Relaxed structures from a DFT study of the reaction Si-O + H2 → Si-H + H-O of one molecule with one Si-O bond in organosilicate glass (SiCOH) with one methyl group to each Si (modelled as Si22C22O33H66)

They can include metastable forms, forms that only their symmetry keeps from distorting, and reference structures, such as a clean host or a free molecule. Many lattices were held, and may come from another functional. Learned potentials proposed many of the starting structures, and made any amorphous part.

A cell of the film after the reaction (22 C, 68 H, 33 O and 22 Si atoms), relaxed in r2SCAN+rVV10:
145
Lattice="11.0894 -0.0019 -0.0105 -0.0254 12.0279 0.3979 -0.02 0.3939 12.4046" pbc="T T T"
O 5.625 5.177 0.372
H 0.87 2.11 0.49
O 1.274 6.999 0.47
C 0.924 3.195 0.62
O 6.264 7.729 0.745
H 4.342 9.976 0.832
H 6.475 2.187 0.933
H 11.056 3.522 1.024
H 5.853 10.877 0.983
O 3.745 3.445 1.101
O 3.794 6.955 1.098
Si 5.345 6.494 1.293
Si 2.296 6.742 1.718
H 7.517 8.593 1.695
Si 2.281 3.65 1.776
H 9.051 2.218 1.94
H 9.132 3.984 1.855
H 10.396 6.841 1.968
O 8.252 9.083 2.108
O 2.137 5.211 2.24
H 10.308 11.758 2.285
H 8.91 6.004 2.423
C 8.778 3.145 2.457
H 7.685 3.205 2.485
H 7.204 0.454 2.715
H 0.905 11.461 2.749
C 9.694 6.673 2.788
H 2.137 8.942 2.783
H 0.07 0.802 3.058
O 2.213 2.741 3.127
C 5.674 6.109 3.06
C 2.049 7.903 3.119
C 11.021 11.792 3.117
H 6.691 5.756 3.255
Si 8.963 8.272 3.328
H 4.981 5.319 3.377
H 10.22 6.159 3.595
H 1.075 7.799 3.603
C 6.758 0.46 3.716
H 5.505 6.985 3.693
H 6.089 1.324 3.788
H 2.826 7.732 3.873
O 10.16 9.205 3.887
Si 9.409 3.182 4.189
H 6.124 11.582 4.203
O 11.023 3.339 4.267
O 7.841 8.027 4.485
Si 10.429 10.695 4.472
Si 1.483 2.952 4.577
O 8.977 1.819 4.947
O 8.736 4.452 4.948
Si 8.087 0.466 4.993
H 2.318 5.234 4.978
O 9.049 11.235 5.134
O 1.529 1.558 5.415
C 2.376 4.274 5.5
H 3.435 4.002 5.579
O 0.454 10.524 5.641
H 3.8 11.716 5.598
H 10.477 7.158 5.739
H 4.638 1.105 5.878
H 0.249 5.624 5.908
H 5.018 7.734 5.942
H 5.582 9.42 5.994
C 3.953 0.283 6.112
Si 7.481 7.879 6.053
Si 8.944 5.29 6.324
C 10.536 6.231 6.32
C 5.753 8.412 6.388
O 7.438 0.32 6.474
H 1.998 4.391 6.518
O 7.682 6.317 6.489
H 1.775 8.182 6.529
Si 2.314 0.898 6.686
O 8.542 8.789 6.877
Si 0.781 10.301 7.212
H 10.818 6.494 7.345
H 3.001 9.197 7.297
H 4.42 11.682 7.257
C 1.955 8.88 7.355
H 5.564 8.439 7.466
O 8.894 4.222 7.553
O 1.427 11.703 7.736
O 2.492 2.034 7.842
H 4.367 4.959 7.832
H 3.073 6.163 7.767
O 10.532 10.002 8.076
H 1.81 8.328 8.287
Si 9.043 9.408 8.275
O 9.093 0.983 8.428
C 3.858 5.74 8.403
Si 7.742 12.156 8.449
H 4.578 6.534 8.615
H 5.981 1.659 8.772
O 8.037 10.581 8.753
H 6.696 5.8 8.862
C 6.312 0.653 9.054
Si 8.702 4.484 9.152
O 0.274 2.004 9.255
Si 1.843 2.37 9.302
H 6.275 4.144 9.301
H 5.438 12.004 9.317
O 8.993 8.25 9.398
C 6.97 4.962 9.51
O 9.717 5.692 9.549
O 1.975 3.974 9.571
Si 9.837 1.712 9.676
H 5.289 9.338 9.668
Si 3.101 5.091 9.947
O 9.096 3.136 9.965
H 6.342 7.945 9.953
H 2.663 9.43 10.003
H 6.562 0.668 10.121
Si 9.734 7.127 10.308
O 0.188 7.587 10.446
C 5.546 8.556 10.392
H 3.817 1.539 10.47
H 6.82 5.268 10.548
C 2.74 1.369 10.566
H 4.667 7.926 10.55
O 2.455 6.324 10.783
H 2.526 12.331 10.789
O 4.17 4.351 10.925
C 2.327 9.25 11.027
C 9.756 0.67 11.194
Si 1.568 7.59 11.277
H 1.55 9.99 11.255
H 10.192 11.719 11.42
H 8.723 0.494 11.513
H 2.453 1.606 11.594
H 6.908 2.98 11.672
H 3.165 9.425 11.7
H 7.573 9.754 11.758
H 7.908 6.656 11.893
H 4.853 11.422 11.916
H 10.281 1.153 12.025
H 5.56 1.869 11.996
H 1.018 4.05 12.037
C 8.959 6.947 11.953
Si 6.178 9.306 11.968
C 6.061 2.781 12.337
Si 4.858 4.168 12.383
H 9.492 6.154 12.489
H 9.027 7.863 12.545
C 5.198 10.721 12.682

A cell of the film after the gas was taken out (22 C, 66 H, 33 O and 22 Si atoms), relaxed in r2SCAN+rVV10:
143
Lattice="11.0894 -0.0019 -0.0105 -0.0254 12.0279 0.3979 -0.02 0.3939 12.4046" pbc="T T T"
Si 4.711 3.5 0.146
C 5.817 2.03 0.19
H 0.976 1.72 0.273
O 1.303 7.07 0.318
C 0.785 2.791 0.395
O 5.543 4.827 0.611
H 10.83 2.904 0.684
O 6.133 7.35 0.99
Si 6.327 8.979 1.102
H 6.191 1.856 1.204
O 3.474 3.3 1.185
O 3.659 6.558 1.275
H 3.945 9.482 1.429
Si 5.208 6.132 1.531
Si 1.93 3.466 1.665
Si 2.08 6.554 1.658
H 8.915 2.486 1.877
H 9.397 4.193 1.86
H 10.044 7.121 1.912
O 7.71 9.246 1.94
O 1.613 5.033 1.994
C 4.863 9.704 1.986
H 4.95 10.792 2.074
H 10.587 12.044 2.127
H 7.713 3.748 2.17
H 8.501 6.304 2.191
H 0.839 10.901 2.214
C 8.755 3.46 2.355
H 0.951 0.4 2.72
C 9.257 6.946 2.65
C 0.259 11.621 2.802
H 1.979 8.697 2.854
H 7.424 12.021 2.88
H 4.751 9.295 2.998
O 1.771 2.658 3.066
C 1.766 7.652 3.099
Si 8.512 8.542 3.168
C 5.458 5.755 3.317
H 6.074 0.55 3.458
H 9.693 6.404 3.492
H 0.737 7.599 3.462
H 4.838 4.895 3.597
H 6.494 5.52 3.579
O 9.687 9.53 3.657
H 5.154 6.604 3.939
H 2.428 7.374 3.928
C 6.95 11.959 3.867
H 6.641 10.919 4.011
Si 9.1 3.351 4.163
Si 10.538 10.79 4.219
O 7.435 8.317 4.378
O 10.694 3.261 4.45
Si 1.172 2.881 4.567
Si 8.128 0.467 4.8
O 8.33 2.072 4.779
O 8.523 4.666 4.923
H 2.076 5.15 4.894
H 4.382 1.449 5.048
O 9.557 11.799 5.025
H 3.804 11.863 4.982
O 0.554 10.224 5.277
C 3.993 0.502 5.439
O 1.323 1.465 5.35
C 2.127 4.201 5.437
H 3.182 3.916 5.513
H 10.335 7.331 5.577
H 0.073 5.778 5.76
Si 7.313 8.146 5.99
C 10.395 6.42 6.184
H 4.875 8.012 6.152
H 5.43 9.699 6.222
Si 2.416 0.78 6.347
Si 8.782 5.526 6.277
O 7.55 6.591 6.413
H 1.721 7.846 6.362
H 1.762 4.358 6.458
H 4.748 12.095 6.468
C 5.647 8.677 6.551
O 8.494 9.056 6.644
O 7.468 12.104 6.641
Si 0.913 10.111 6.859
C 1.907 8.585 7.146
H 10.729 6.709 7.185
H 2.975 8.815 7.152
O 1.773 11.415 7.31
O 8.748 4.512 7.546
O 2.691 1.765 7.616
H 5.577 8.65 7.644
O 10.64 10.101 7.739
H 3.21 6.054 7.92
H 4.566 4.923 8.046
Si 9.164 9.53 8.035
O 8.987 1.181 8.128
H 1.645 8.131 8.105
Si 7.756 12.162 8.237
H 5.827 1.535 8.289
C 3.942 5.622 8.613
C 6.234 0.612 8.716
O 8.244 10.676 8.716
O 0.372 1.73 8.836
Si 1.948 2.034 9.043
H 4.586 6.432 8.97
O 9.22 8.279 9.048
H 5.441 11.864 9.022
Si 8.863 4.59 9.17
Si 9.931 1.695 9.348
O 2.118 3.604 9.427
O 9.909 5.782 9.541
H 6.5 4.121 9.636
H 6.804 5.858 9.567
O 9.468 3.201 9.744
H 3.284 8.622 9.7
H 6.41 0.78 9.784
C 7.213 4.903 9.916
Si 3.076 4.781 10.004
Si 9.931 7.297 10.124
C 2.699 0.923 10.311
O 0.402 7.749 10.265
H 3.779 1.095 10.369
H 2.515 11.908 10.41
C 9.77 0.59 10.817
O 2.157 5.835 10.838
C 3.078 8.553 10.772
O 4.129 4.1 11.041
H 7.258 4.94 11.009
H 10.021 11.589 10.96
Si 1.713 7.372 11.146
H 2.824 9.557 11.13
H 8.743 0.572 11.198
H 7.315 9.7 11.249
H 5.582 10.068 11.248
H 2.277 1.063 11.31
H 3.993 8.236 11.282
H 10.418 0.926 11.632
H 7.981 7.224 11.62
C 9.059 7.37 11.73
H 0.889 3.674 11.829
C 6.503 10.137 11.836
H 6.662 2.564 11.936
H 6.728 11.203 11.965
H 9.219 8.325 12.241
H 5.261 1.525 12.274
H 9.435 6.577 12.383

A cell of the film with the gas or its products, at a minimum along the reaction's path (22 C, 68 H, 33 O and 22 Si atoms), relaxed in r2SCAN+rVV10:
145
Lattice="11.7805 -0.0868 0.4694 -0.0951 12.0112 -0.5051 0.4679 -0.5009 11.1745" pbc="T T T"
O 0.994 5.645 -0.023
O 0.838 10.951 0.251
C 10.421 0.334 0.509
H 10.858 1.337 0.497
Si 2.499 5.609 0.612
Si 2.398 10.841 0.695
H 7.797 9.266 0.792
O 2.961 7.126 0.944
H 5.412 9.087 0.989
H 7.463 11.831 0.962
O 7.493 2.762 1.123
C 8.734 8.816 1.133
H 3.243 1.177 1.288
H 10.402 3.823 1.384
H 9.407 5.279 1.402
H 10.091 0.126 1.532
H 8.482 7.914 1.7
O 2.5 9.599 1.74
H 9.214 9.525 1.81
H 2.416 3.512 1.931
H 5.738 7.634 1.941
C 5.173 8.572 1.925
C 3.201 0.333 1.981
C 9.688 4.396 1.986
H 0.81 1.518 2.057
C 2.612 4.568 2.13
Si 3.356 8.246 2.065
H 4.234 0.079 2.237
H 6.204 0.669 2.2
H 6.483 11.015 2.196
C 7.012 -0.038 2.405
Si 8.207 3.394 2.448
H 3.636 4.637 2.517
C 0.191 2.024 2.801
H 0.423 3.092 2.789
H 6.609 5.236 2.777
H 5.528 9.189 2.759
H 2.706 0.649 2.898
H 10.221 4.748 2.877
H 1.932 4.898 2.922
H 10.925 1.83 2.98
H 11.22 9.092 3.084
O 8.685 2.1 3.34
C 6.944 4.383 3.38
O 9.274 11.621 3.429
H 6.068 3.767 3.612
Si 8.114 0.624 3.713
C 2.898 7.679 3.766
H 1.819 7.521 3.859
H 9.731 8.532 3.873
H 3.402 6.743 4.026
C 10.635 9.132 4.01
H 3.318 10.882 4.109
H 7.335 4.763 4.33
Si 0.39 1.351 4.492
H 3.191 8.428 4.511
Si 10.271 10.874 4.486
O 11.671 11.694 4.541
H 4.801 -0.024 4.588
C 3.937 11.546 4.724
H 11.225 8.665 4.804
H 0.246 5.47 4.939
H 7.413 8.933 4.872
O 1.928 1.478 5.001
O 7.276 0.765 5.108
H 3.993 4.787 5.234
H 6.627 10.47 5.263
H 1.292 9.84 5.364
H 4.44 10.945 5.488
H 1.396 4.348 5.684
C 7.075 9.572 5.698
C 0.849 5.28 5.837
O 11.202 2.102 5.948
H 1.567 6.101 5.922
Si 2.999 0.825 6.04
O 9.555 10.949 5.956
H 6.294 9.028 6.238
O 6.349 2.938 6.332
C 4.325 4.889 6.272
H 5.152 5.606 6.299
C 1.111 9.556 6.405
Si 7.269 1.618 6.48
H 7.399 6.712 6.535
H 1.471 8.533 6.542
O 3.89 2.058 6.575
Si 8.503 10.02 6.783
O 8.746 2.069 6.887
H 3.496 5.299 6.855
Si 4.878 3.276 6.954
H 11.807 9.464 7.035
H 8.16 5.254 7.183
O 2.187 0.186 7.301
Si 10.293 2.363 7.259
O 9.309 8.704 7.252
H 1.792 2.921 7.418
C 7.83 6.265 7.438
Si 1.925 10.757 7.542
O 6.598 0.684 7.625
O 10.388 3.955 7.574
Si 11.463 5.157 7.731
O 10.676 6.574 7.689
H 5.3 7.977 7.914
H 1.56 3.365 7.968
Si 9.257 7.282 8.028
O 3.41 10.218 7.961
O 8.031 10.818 8.127
H 7.037 6.182 8.185
H 10.687 0.283 8.471
O 5.011 3.357 8.567
H 1.423 7.921 8.573
C 10.795 1.348 8.697
O 0.362 5.088 8.74
H 7.784 3.799 8.869
H 2.811 6.864 8.902
C 5.389 8.37 8.932
O 1.042 11.02 8.873
Si 6.996 -0.088 8.995
H 11.834 1.526 8.986
Si 4.513 9.983 9.131
O 5.579 11.218 9.081
H 6.454 8.471 9.167
H 2.41 1.952 9.296
C 1.928 7.336 9.347
H 10.154 1.572 9.553
H 4.97 7.619 9.61
O 9.2 7.569 9.628
C 8.072 3.79 9.922
H 3.539 0.828 10.047
H 9.166 3.78 9.974
Si 0.771 6.058 9.991
O 7.6 0.944 10.076
C 3.111 1.833 10.122
Si 4.459 3.089 10.069
H 2.268 8.019 10.128
H 7.728 4.733 10.366
O 11.199 9.164 10.413
O 3.974 4.533 10.645
O 3.783 10.01 10.57
Si 12.002 10.553 10.688
Si 7.322 2.374 10.824
Si 10.237 7.923 10.84
H 10.013 -0.17 11.029
O 5.711 2.569 10.974
H 2.537 1.889 11.053
O 11.204 6.633 11.095

A cell of the film with the gas or its products, at a minimum along the reaction's path (22 C, 68 H, 33 O and 22 Si atoms), relaxed in r2SCAN+rVV10:
145
Lattice="11.7805 -0.0868 0.4694 -0.0951 12.0112 -0.5051 0.4679 -0.5009 11.1745" pbc="T T T"
O 10.945 7.044 0.309
O 0.974 10.79 0.344
H 8.075 9.48 0.435
C 10.496 0.088 0.548
O 1.095 5.442 0.484
H 10.894 1.108 0.554
H 5.549 8.889 0.746
Si 2.57 10.818 0.679
C 8.831 8.868 0.939
H 2.895 1.242 0.975
H 10.043 3.561 0.974
Si 2.631 5.616 0.997
H 9.198 5.093 1.165
O 2.877 7.195 1.257
H 7.249 11.684 1.271
O 7.079 2.777 1.361
H 8.312 8.037 1.426
H 10.119 -0.127 1.554
H 4.346 0.495 1.622
H 5.764 7.343 1.572
C 3.253 0.48 1.672
C 9.534 4.2 1.704
C 5.397 8.369 1.698
H 9.291 9.485 1.715
O 2.871 9.761 1.876
H 0.726 1.239 2.092
Si 3.605 8.331 2.178
H 2.88 3.544 2.317
H 10.284 4.528 2.426
Si 8.114 3.338 2.5
C 2.95 4.619 2.516
H 6.024 8.854 2.451
H 6.089 0.581 2.613
H 0.729 2.921 2.647
H 6.393 10.952 2.65
H 2.952 0.762 2.684
C 6.907 -0.13 2.76
C 0.259 1.943 2.785
H 3.975 4.812 2.854
H 10.984 1.944 2.982
H 6.852 5.359 3.15
H 11.258 9.068 3.121
O 8.672 2.033 3.327
H 2.269 4.861 3.339
C 7.123 4.416 3.64
O 9.316 11.607 3.553
Si 8.144 0.607 3.895
H 6.197 3.904 3.926
H 9.754 8.528 3.89
C 3.387 7.93 3.972
C 10.671 9.104 4.046
H 3.94 7.023 4.239
H 2.333 7.761 4.22
H 3.532 11.206 4.185
H 11.446 5.976 4.329
H 11.216 4.218 4.426
Si 0.374 1.334 4.512
H 4.794 0.522 4.616
H 7.653 4.652 4.568
H 3.755 8.739 4.614
Si 10.351 10.844 4.558
O 11.762 11.652 4.56
H 9.879 5.309 4.805
H 11.25 8.605 4.831
C 10.962 5.172 4.895
H 7.553 8.947 5.022
O 1.843 1.609 5.143
H 4.151 4.804 5.138
C 4.154 -0.054 5.291
O 7.46 0.858 5.354
H 1.495 9.678 5.463
H 6.73 10.437 5.499
H 4.705 11.44 5.503
O 11.015 1.988 5.877
C 7.225 9.54 5.884
O 9.707 10.914 6.063
Si 2.959 1.026 6.179
C 4.398 5.013 6.183
H 5.253 5.697 6.201
H 1.16 5.189 6.36
H 7.91 6.47 6.35
H 6.486 8.947 6.43
O 6.246 2.925 6.506
C 1.177 9.546 6.501
H 3.54 5.521 6.633
Si 7.311 1.728 6.702
Si 11.473 5.204 6.665
O 3.684 2.314 6.841
H 1.389 8.515 6.801
Si 8.671 10.01 6.936
H 11.873 9.599 7.014
O 8.73 2.368 7.122
Si 4.807 3.457 7.07
Si 10.348 2.416 7.29
O 2.211 0.2 7.362
H 8.372 5.119 7.397
C 8.158 6.192 7.382
O 10.996 6.595 7.368
O 10.766 3.991 7.531
O 9.483 8.716 7.457
Si 2.02 10.76 7.589
H 5.238 7.872 7.783
O 6.72 0.753 7.855
O 3.535 10.249 7.926
H 7.267 6.357 7.996
Si 9.597 7.186 7.975
O 8.218 10.866 8.249
H 1.322 6.913 8.415
H 10.703 0.348 8.525
C 10.9 1.408 8.713
O 4.916 3.74 8.666
C 5.354 8.212 8.816
H 11.972 1.526 8.897
H 2.681 5.874 8.897
H 7.64 3.73 9.043
O 1.22 10.993 8.981
H 6.423 8.223 9.058
Si 4.596 9.874 9.098
O 5.73 11.043 9.133
Si 7.111 -0.133 9.158
H 2.104 2.791 9.333
H 11.371 4.289 9.288
C 1.874 6.513 9.272
H 4.879 7.463 9.46
H 3.002 1.294 9.611
H 10.368 1.694 9.625
O 9.694 7.182 9.59
H 2.328 7.359 9.802
C 2.815 2.297 10.003
Si 4.37 3.271 10.129
C 7.951 3.701 10.09
H 9.044 3.665 10.126
O 11.801 4.23 10.157
O 7.617 0.841 10.342
Si 0.392 10.477 10.279
Si 0.74 5.589 10.405
O 11.508 8.949 10.379
H 7.637 4.649 10.547
O 3.85 9.835 10.53
O 5.536 2.388 10.846
Si 10.517 7.758 10.879
H 10.123 -0.444 11.022
H 2.312 2.206 10.973
Si 7.157 2.287 10.967
O 4.129 4.632 10.999

A cell of the film after the reaction (22 C, 68 H, 33 O and 22 Si atoms), relaxed in r2SCAN+rVV10:
145
Lattice="11.7805 -0.0868 0.4694 -0.0951 12.0112 -0.5051 0.4679 -0.5009 11.1745" pbc="T T T"
O 10.956 7.049 0.315
O 0.965 10.788 0.34
H 8.073 9.473 0.405
C 10.485 0.085 0.534
H 10.882 1.105 0.54
O 1.093 5.434 0.482
H 5.535 8.902 0.742
Si 2.561 10.818 0.671
H 10.03 3.526 0.946
C 8.822 8.859 0.917
H 2.873 1.244 0.968
Si 2.624 5.614 1.003
H 10.006 11.883 1.032
H 9.232 5.078 1.174
O 2.861 7.193 1.273
H 7.222 11.622 1.308
O 7.058 2.795 1.373
H 8.295 8.025 1.393
H 5.747 7.343 1.545
H 4.338 0.502 1.589
C 3.246 0.482 1.657
C 9.549 4.166 1.693
C 5.386 8.37 1.688
H 9.273 9.471 1.703
O 2.863 9.764 1.871
H 0.717 1.189 2.091
Si 3.597 8.336 2.179
H 2.856 3.538 2.319
H 10.319 4.459 2.41
H 6.021 8.843 2.442
Si 8.121 3.328 2.501
C 2.946 4.611 2.518
H 6.083 0.587 2.605
H 0.725 2.881 2.614
H 2.959 0.761 2.675
H 6.331 10.968 2.704
C 6.877 -0.142 2.785
C 0.249 1.908 2.767
H 3.98 4.786 2.841
H 10.977 1.909 2.955
H 11.251 9.059 3.131
H 6.909 5.37 3.177
O 8.667 2.01 3.312
H 2.281 4.863 3.35
O 9.293 11.588 3.563
C 7.172 4.421 3.662
Si 8.13 0.597 3.903
H 9.74 8.519 3.884
H 6.243 3.929 3.969
C 3.389 7.949 3.978
C 10.657 9.092 4.052
H 3.945 7.044 4.248
H 2.337 7.779 4.231
H 3.529 11.228 4.189
H 11.527 5.99 4.303
H 11.311 4.231 4.399
Si 0.345 1.326 4.505
H 4.751 0.576 4.582
H 7.728 4.648 4.577
H 3.76 8.762 4.612
Si 10.333 10.831 4.567
O 11.741 11.644 4.569
H 9.953 5.31 4.736
H 11.227 8.588 4.839
C 11.035 5.183 4.858
H 7.534 8.972 5.013
H 4.163 4.836 5.138
O 1.801 1.62 5.158
C 4.141 -0.01 5.276
O 7.458 0.871 5.364
H 1.477 9.683 5.459
H 6.715 10.461 5.5
H 4.72 11.51 5.48
O 10.968 1.987 5.843
C 7.201 9.556 5.88
O 9.694 10.899 6.074
Si 2.936 1.048 6.178
C 4.395 5.037 6.188
H 5.255 5.716 6.222
H 1.175 5.231 6.377
H 7.861 6.47 6.376
H 6.452 8.962 6.41
O 6.219 2.932 6.499
C 1.159 9.556 6.498
Si 11.492 5.225 6.642
H 3.535 5.549 6.628
Si 7.299 1.751 6.704
O 3.65 2.345 6.836
H 1.362 8.524 6.8
Si 8.643 10.009 6.944
H 11.857 9.621 7.014
O 8.712 2.414 7.118
Si 4.787 3.474 7.07
Si 10.333 2.436 7.264
O 10.975 6.611 7.325
O 2.214 0.206 7.365
H 8.372 5.101 7.376
C 8.142 6.17 7.393
O 10.784 4.003 7.495
O 9.435 8.709 7.475
Si 2.015 10.763 7.585
H 5.238 7.876 7.788
O 6.719 0.782 7.867
O 3.527 10.241 7.918
H 7.268 6.308 8.036
Si 9.582 7.174 7.968
O 8.194 10.874 8.252
H 1.323 6.93 8.426
H 10.642 0.371 8.518
C 10.884 1.425 8.685
O 4.902 3.748 8.666
H 11.965 1.502 8.841
C 5.376 8.233 8.813
H 2.671 5.862 8.877
H 6.451 8.269 9.023
O 1.218 10.996 8.979
H 7.638 3.735 9.051
Si 4.59 9.883 9.093
O 5.705 11.07 9.132
Si 7.097 -0.115 9.166
H 2.096 2.794 9.33
H 11.383 4.297 9.273
C 1.879 6.509 9.27
H 4.934 7.483 9.479
H 2.994 1.3 9.621
H 10.389 1.744 9.607
O 9.715 7.152 9.581
H 2.352 7.34 9.806
C 2.805 2.305 10.006
Si 4.36 3.278 10.131
C 7.943 3.709 10.1
H 9.036 3.677 10.141
O 11.791 4.237 10.152
Si 0.386 10.476 10.271
O 7.608 0.848 10.357
Si 0.741 5.588 10.404
O 11.505 8.947 10.367
O 3.839 9.831 10.522
H 7.623 4.657 10.552
O 5.527 2.394 10.844
Si 10.521 7.75 10.87
H 10.117 -0.449 11.002
H 2.296 2.219 10.973
Si 7.147 2.297 10.977
O 4.127 4.639 11.004

A cell of the film after the gas was taken out (22 C, 66 H, 33 O and 22 Si atoms), relaxed in r2SCAN+rVV10:
143
Lattice="11.7805 -0.0868 0.4694 -0.0951 12.0112 -0.5051 0.4679 -0.5009 11.1745" pbc="T T T"
O 1.058 5.56 0.03
O 0.845 10.735 0.283
C 10.461 0.208 0.547
H 10.91 1.206 0.554
Si 2.522 5.676 0.745
H 7.898 9.327 0.727
Si 2.431 10.809 0.653
H 5.446 8.981 0.805
H 2.739 1.235 0.93
H 10.185 3.598 1.137
O 2.761 7.233 1.119
C 8.784 8.799 1.093
H 7.206 11.677 1.118
O 7.163 2.724 1.221
H 9.262 5.1 1.234
H 5.64 7.375 1.514
H 10.106 -0.007 1.56
C 3.091 0.481 1.639
H 4.185 0.499 1.595
H 8.439 7.915 1.639
C 5.263 8.387 1.707
C 9.562 4.211 1.799
H 9.297 9.459 1.794
O 2.725 9.763 1.861
H 2.51 3.561 2.04
H 0.764 1.557 2.111
Si 3.456 8.322 2.121
C 2.67 4.623 2.251
H 6.033 0.568 2.446
Si 8.088 3.298 2.442
H 5.861 8.812 2.519
H 6.304 10.923 2.455
C 6.838 -0.155 2.599
H 2.784 0.771 2.647
H 10.2 4.552 2.622
H 3.693 4.721 2.635
C 0.122 2.074 2.825
H 0.378 3.137 2.818
H 10.868 1.893 2.958
H 1.983 4.922 3.048
H 6.72 5.279 2.975
H 11.255 9.069 3.084
O 8.587 1.988 3.295
C 7.026 4.374 3.514
O 9.219 11.538 3.451
Si 8.048 0.538 3.792
H 6.121 3.839 3.821
C 3.174 7.856 3.889
H 9.779 8.477 3.872
C 10.669 9.098 4.01
H 3.691 6.924 4.139
H 2.108 7.719 4.101
H 3.4 11.235 4.164
H 7.549 4.679 4.427
H 4.644 0.558 4.515
Si 0.239 1.381 4.515
Si 10.267 10.83 4.486
O 11.643 11.694 4.498
H 3.553 8.633 4.564
H 11.271 8.643 4.804
H 7.477 8.925 4.882
H 4.051 4.882 5.113
H 0.505 4.983 5.056
C 4.043 -0.01 5.231
O 7.326 0.725 5.242
O 1.708 1.622 5.158
H 1.401 9.867 5.367
H 6.587 10.36 5.409
H 4.631 11.503 5.42
C 7.125 9.476 5.763
O 10.881 2.008 5.891
C 1.007 5.006 6.031
H 5.43 5.588 5.977
H 1.667 5.879 6.041
O 9.591 10.893 5.977
H 1.619 4.103 6.113
C 4.486 5.049 6.103
Si 2.869 1.068 6.153
H 7.704 6.551 6.349
H 6.417 8.831 6.293
O 6.159 2.818 6.358
C 1.124 9.634 6.4
Si 7.155 1.572 6.6
H 1.368 8.585 6.587
H 3.801 5.687 6.668
O 3.576 2.396 6.761
Si 8.556 9.968 6.829
Si 4.787 3.454 6.967
H 11.818 9.655 6.958
O 8.567 2.112 7.133
Si 10.163 2.329 7.307
H 8.243 5.147 7.28
O 9.387 8.674 7.328
O 2.194 0.246 7.384
C 7.964 6.202 7.355
O 10.354 3.916 7.597
Si 1.965 10.784 7.563
O 6.478 0.613 7.724
O 10.802 6.507 7.673
Si 11.502 5.04 7.807
H 5.146 7.861 7.81
O 3.463 10.243 7.927
H 7.071 6.274 7.98
Si 9.368 7.203 8.015
O 8.069 10.813 8.139
H 10.698 0.26 8.51
H 1.461 7.718 8.502
O 4.96 3.716 8.56
C 10.827 1.331 8.692
H 11.895 1.519 8.847
H 2.827 6.636 8.85
C 5.337 8.246 8.816
O 1.123 10.979 8.936
H 7.698 3.798 8.966
H 6.421 8.332 8.952
Si 6.985 -0.163 9.062
Si 4.519 9.877 9.109
H 2.132 2.831 9.235
O 5.639 11.057 9.186
O 12.093 4.844 9.318
C 1.969 7.156 9.291
H 4.977 7.496 9.528
H 3.007 1.331 9.564
H 10.3 1.581 9.617
O 9.283 7.399 9.628
C 2.828 2.347 9.928
Si 4.391 3.316 10.034
C 7.981 3.743 10.02
Si 0.804 5.941 10.038
H 2.349 7.868 10.027
O 7.563 0.887 10.143
H 9.073 3.697 10.072
O 11.239 9.067 10.331
H 7.664 4.681 10.493
O 3.757 9.829 10.532
Si 12.043 10.434 10.704
Si 7.172 2.313 10.849
O 5.548 2.469 10.805
O 4.13 4.715 10.84
Si 10.299 7.835 10.831
H 2.32 2.286 10.896
H 10.065 -0.275 11.049
O 11.283 6.579 11.168
